Relaxed structures: P63/mmc GaS(0001) on P3121 Te(10-10)

10 cells of GaS(0001) on 4 of Te(10-10), with [1-100] along [0001]; the film is strained by −0.1% and −4.0% in the plane and +1.4% along its normal. The learned potential PET-MAD placed the film on the substrate, for up to three pairs of terminations. DFT then relaxed up to 6 Å on each side of the interface, with the rest of the substrate held and the rest of the film rigid, and the same atoms of each slab alone.

The interface (60 Ga, 60 S and 72 Te atoms), relaxed in r2SCAN+rVV10:
192
Lattice="0 5.9503 0 -17.8663 0 0 0 0 60.48" pbc="T T F"
Te -15.118 5.838 7.781
Te -10.651 5.838 7.781
Te -6.184 5.838 7.781
Te -1.718 5.838 7.781
Te -16.798 1.902 8.694
Te -12.331 1.902 8.694
Te -7.864 1.902 8.694
Te -3.398 1.902 8.694
Te -15.049 3.876 9.806
Te -10.583 3.876 9.806
Te -6.116 3.876 9.806
Te -1.65 3.876 9.806
Te -17.294 5.936 11.702
Te -12.827 5.936 11.702
Te -8.361 5.936 11.702
Te -3.894 5.936 11.702
Te -14.585 1.983 12.715
Te -10.118 1.983 12.715
Te -5.651 1.983 12.715
Te -1.185 1.983 12.715
Te -17.274 3.967 13.741
Te -12.807 3.967 13.741
Te -8.341 3.967 13.741
Te -3.874 3.967 13.741
Te -15.041 0 15.557
Te -10.574 0 15.557
Te -6.107 0 15.557
Te -1.641 0 15.557
Te -16.818 1.983 16.583
Te -12.351 1.983 16.583
Te -7.885 1.983 16.583
Te -3.418 1.983 16.583
Te -15.041 3.967 17.609
Te -10.574 3.967 17.609
Te -6.107 3.967 17.609
Te -1.641 3.967 17.609
Te -17.274 0 19.425
Te -12.807 0 19.425
Te -8.341 0 19.425
Te -3.874 0 19.425
Te -14.585 1.983 20.451
Te -10.118 1.983 20.451
Te -5.651 1.983 20.451
Te -1.185 1.983 20.451
Te -17.274 3.967 21.477
Te -12.807 3.967 21.477
Te -8.341 3.967 21.477
Te -3.874 3.967 21.477
Te -15.041 0 23.293
Te -10.574 0 23.293
Te -6.107 0 23.293
Te -1.641 0 23.293
Te -16.818 1.983 24.319
Te -12.351 1.983 24.319
Te -7.885 1.983 24.319
Te -3.418 1.983 24.319
Te -15.061 3.976 25.339
Te -10.591 3.978 25.337
Te -6.127 3.98 25.339
Te -1.665 3.979 25.34
Te -12.852 0.038 27.195
Te -17.327 0.051 27.196
Te -8.385 0.065 27.173
Te -3.927 0.073 27.184
Te -14.635 2 28.255
Te -10.15 2.031 28.268
Te -5.696 2.043 28.28
Te -1.243 2.019 28.259
Te -17.414 4.045 29.192
Te -12.925 4.013 29.179
Te -8.435 4.057 29.167
Te -3.992 4.08 29.187
S -7.811 2.831 32.405
S -4.24 2.821 32.413
S -0.668 2.836 32.397
S -14.96 2.857 32.377
S -11.382 2.853 32.384
S -16.74 5.836 32.38
S -13.169 5.846 32.389
S -9.602 5.829 32.385
S -6.03 5.809 32.368
S -2.452 5.814 32.365
Ga -16.736 1.888 33.5
Ga -13.173 1.9 33.498
Ga -9.608 1.878 33.503
Ga -6.03 1.853 33.505
Ga -2.446 1.859 33.505
Ga -14.955 4.867 33.486
Ga -11.387 4.866 33.491
Ga -7.815 4.857 33.491
Ga -4.239 4.853 33.484
Ga -0.663 4.86 33.481
Ga -16.743 1.885 35.932
Ga -13.172 1.888 35.931
Ga -9.601 1.885 35.934
Ga -6.026 1.882 35.935
Ga -2.451 1.882 35.934
Ga -14.958 4.86 35.924
Ga -11.386 4.859 35.927
Ga -7.813 4.86 35.928
Ga -4.239 4.861 35.925
Ga -0.664 4.861 35.923
S -14.958 2.849 37.036
S -11.385 2.849 37.036
S -7.812 2.849 37.036
S -4.239 2.849 37.036
S -0.665 2.849 37.036
S -16.745 5.825 37.036
S -13.172 5.825 37.036
S -9.598 5.825 37.036
S -6.025 5.825 37.036
S -2.452 5.825 37.036
S -16.769 1.915 40.192
S -13.196 1.915 40.192
S -9.623 1.915 40.192
S -6.049 1.915 40.192
S -2.476 1.915 40.192
S -14.982 4.89 40.192
S -11.409 4.89 40.192
S -7.836 4.89 40.192
S -4.263 4.89 40.192
S -0.689 4.89 40.192
Ga -14.981 2.879 41.302
Ga -11.408 2.879 41.302
Ga -7.834 2.879 41.302
Ga -4.261 2.879 41.302
Ga -0.688 2.879 41.302
Ga -16.767 5.854 41.302
Ga -13.194 5.854 41.302
Ga -9.621 5.854 41.302
Ga -6.048 5.854 41.302
Ga -2.474 5.854 41.302
Ga -14.947 2.852 43.754
Ga -11.373 2.852 43.754
Ga -7.8 2.852 43.754
Ga -4.227 2.852 43.754
Ga -0.654 2.852 43.754
Ga -16.733 5.827 43.754
Ga -13.16 5.827 43.754
Ga -9.587 5.827 43.754
Ga -6.014 5.827 43.754
Ga -2.44 5.827 43.754
S -16.732 1.885 44.866
S -13.159 1.885 44.866
S -9.585 1.885 44.866
S -6.012 1.885 44.866
S -2.439 1.885 44.866
S -14.945 4.86 44.866
S -11.372 4.86 44.866
S -7.799 4.86 44.866
S -4.226 4.86 44.866
S -0.652 4.86 44.866
S -14.952 2.849 48.048
S -11.378 2.849 48.048
S -7.805 2.849 48.048
S -4.232 2.849 48.048
S -0.659 2.849 48.048
S -16.738 5.824 48.048
S -13.165 5.824 48.048
S -9.592 5.824 48.048
S -6.019 5.824 48.048
S -2.445 5.824 48.048
Ga -16.736 1.884 49.153
Ga -13.163 1.884 49.153
Ga -9.589 1.884 49.153
Ga -6.016 1.884 49.153
Ga -2.443 1.884 49.153
Ga -14.949 4.859 49.153
Ga -11.376 4.859 49.153
Ga -7.803 4.859 49.153
Ga -4.23 4.859 49.153
Ga -0.656 4.859 49.153
Ga -16.737 1.884 51.593
Ga -13.164 1.884 51.593
Ga -9.59 1.884 51.593
Ga -6.017 1.884 51.593
Ga -2.444 1.884 51.593
Ga -14.95 4.86 51.593
Ga -11.377 4.86 51.593
Ga -7.804 4.86 51.593
Ga -4.231 4.86 51.593
Ga -0.657 4.86 51.593
S -14.95 2.851 52.703
S -11.377 2.851 52.703
S -7.803 2.851 52.703
S -4.23 2.851 52.703
S -0.657 2.851 52.703
S -16.737 5.826 52.703
S -13.163 5.826 52.703
S -9.59 5.826 52.703
S -6.017 5.826 52.703
S -2.444 5.826 52.703

The strained slab of P63/mmc GaS(0001) alone (60 Ga and 60 S atoms), relaxed in r2SCAN+rVV10:
120
Lattice="0 5.9503 0 -17.8663 0 0 0 0 33.6" pbc="T T F"
S -14.96 2.85 6.638
S -11.387 2.85 6.638
S -7.814 2.85 6.638
S -4.24 2.85 6.638
S -0.667 2.85 6.638
S -16.747 5.825 6.638
S -13.173 5.825 6.638
S -9.6 5.825 6.638
S -6.027 5.825 6.638
S -2.454 5.825 6.638
Ga -16.747 1.885 7.749
Ga -13.174 1.885 7.749
Ga -9.6 1.885 7.749
Ga -6.027 1.885 7.749
Ga -2.454 1.885 7.749
Ga -14.96 4.86 7.749
Ga -11.387 4.86 7.749
Ga -7.814 4.86 7.749
Ga -4.24 4.86 7.749
Ga -0.667 4.86 7.749
Ga -16.745 1.884 10.189
Ga -13.172 1.884 10.189
Ga -9.598 1.884 10.189
Ga -6.025 1.884 10.189
Ga -2.452 1.884 10.189
Ga -14.958 4.859 10.189
Ga -11.385 4.859 10.189
Ga -7.812 4.859 10.189
Ga -4.239 4.859 10.189
Ga -0.665 4.859 10.189
S -14.959 2.85 11.295
S -11.386 2.85 11.295
S -7.813 2.85 11.295
S -4.24 2.85 11.295
S -0.666 2.85 11.295
S -16.746 5.825 11.295
S -13.173 5.825 11.295
S -9.6 5.825 11.295
S -6.026 5.825 11.295
S -2.453 5.825 11.295
S -16.77 1.915 14.451
S -13.197 1.915 14.451
S -9.624 1.915 14.451
S -6.05 1.915 14.451
S -2.477 1.915 14.451
S -14.983 4.89 14.451
S -11.41 4.89 14.451
S -7.837 4.89 14.451
S -4.264 4.89 14.451
S -0.691 4.89 14.451
Ga -14.982 2.879 15.561
Ga -11.409 2.879 15.561
Ga -7.835 2.879 15.561
Ga -4.262 2.879 15.561
Ga -0.689 2.879 15.561
Ga -16.769 5.855 15.561
Ga -13.195 5.855 15.561
Ga -9.622 5.855 15.561
Ga -6.049 5.855 15.561
Ga -2.476 5.855 15.561
Ga -14.948 2.852 18.013
Ga -11.375 2.852 18.013
Ga -7.801 2.852 18.013
Ga -4.228 2.852 18.013
Ga -0.655 2.852 18.013
Ga -16.735 5.827 18.013
Ga -13.161 5.827 18.013
Ga -9.588 5.827 18.013
Ga -6.015 5.827 18.013
Ga -2.442 5.827 18.013
S -16.733 1.885 19.125
S -13.16 1.885 19.125
S -9.587 1.885 19.125
S -6.013 1.885 19.125
S -2.44 1.885 19.125
S -14.947 4.861 19.125
S -11.373 4.861 19.125
S -7.8 4.861 19.125
S -4.227 4.861 19.125
S -0.653 4.861 19.125
S -14.953 2.85 22.307
S -11.379 2.85 22.307
S -7.806 2.85 22.307
S -4.233 2.85 22.307
S -0.66 2.85 22.307
S -16.739 5.825 22.307
S -13.166 5.825 22.307
S -9.593 5.825 22.307
S -6.02 5.825 22.307
S -2.446 5.825 22.307
Ga -16.737 1.885 23.412
Ga -13.164 1.885 23.412
Ga -9.591 1.885 23.412
Ga -6.017 1.885 23.412
Ga -2.444 1.885 23.412
Ga -14.95 4.86 23.412
Ga -11.377 4.86 23.412
Ga -7.804 4.86 23.412
Ga -4.231 4.86 23.412
Ga -0.657 4.86 23.412
Ga -16.738 1.885 25.852
Ga -13.165 1.885 25.852
Ga -9.591 1.885 25.852
Ga -6.018 1.885 25.852
Ga -2.445 1.885 25.852
Ga -14.951 4.86 25.852
Ga -11.378 4.86 25.852
Ga -7.805 4.86 25.852
Ga -4.232 4.86 25.852
Ga -0.658 4.86 25.852
S -14.951 2.851 26.962
S -11.378 2.851 26.962
S -7.805 2.851 26.962
S -4.231 2.851 26.962
S -0.658 2.851 26.962
S -16.738 5.826 26.962
S -13.165 5.826 26.962
S -9.591 5.826 26.962
S -6.018 5.826 26.962
S -2.445 5.826 26.962
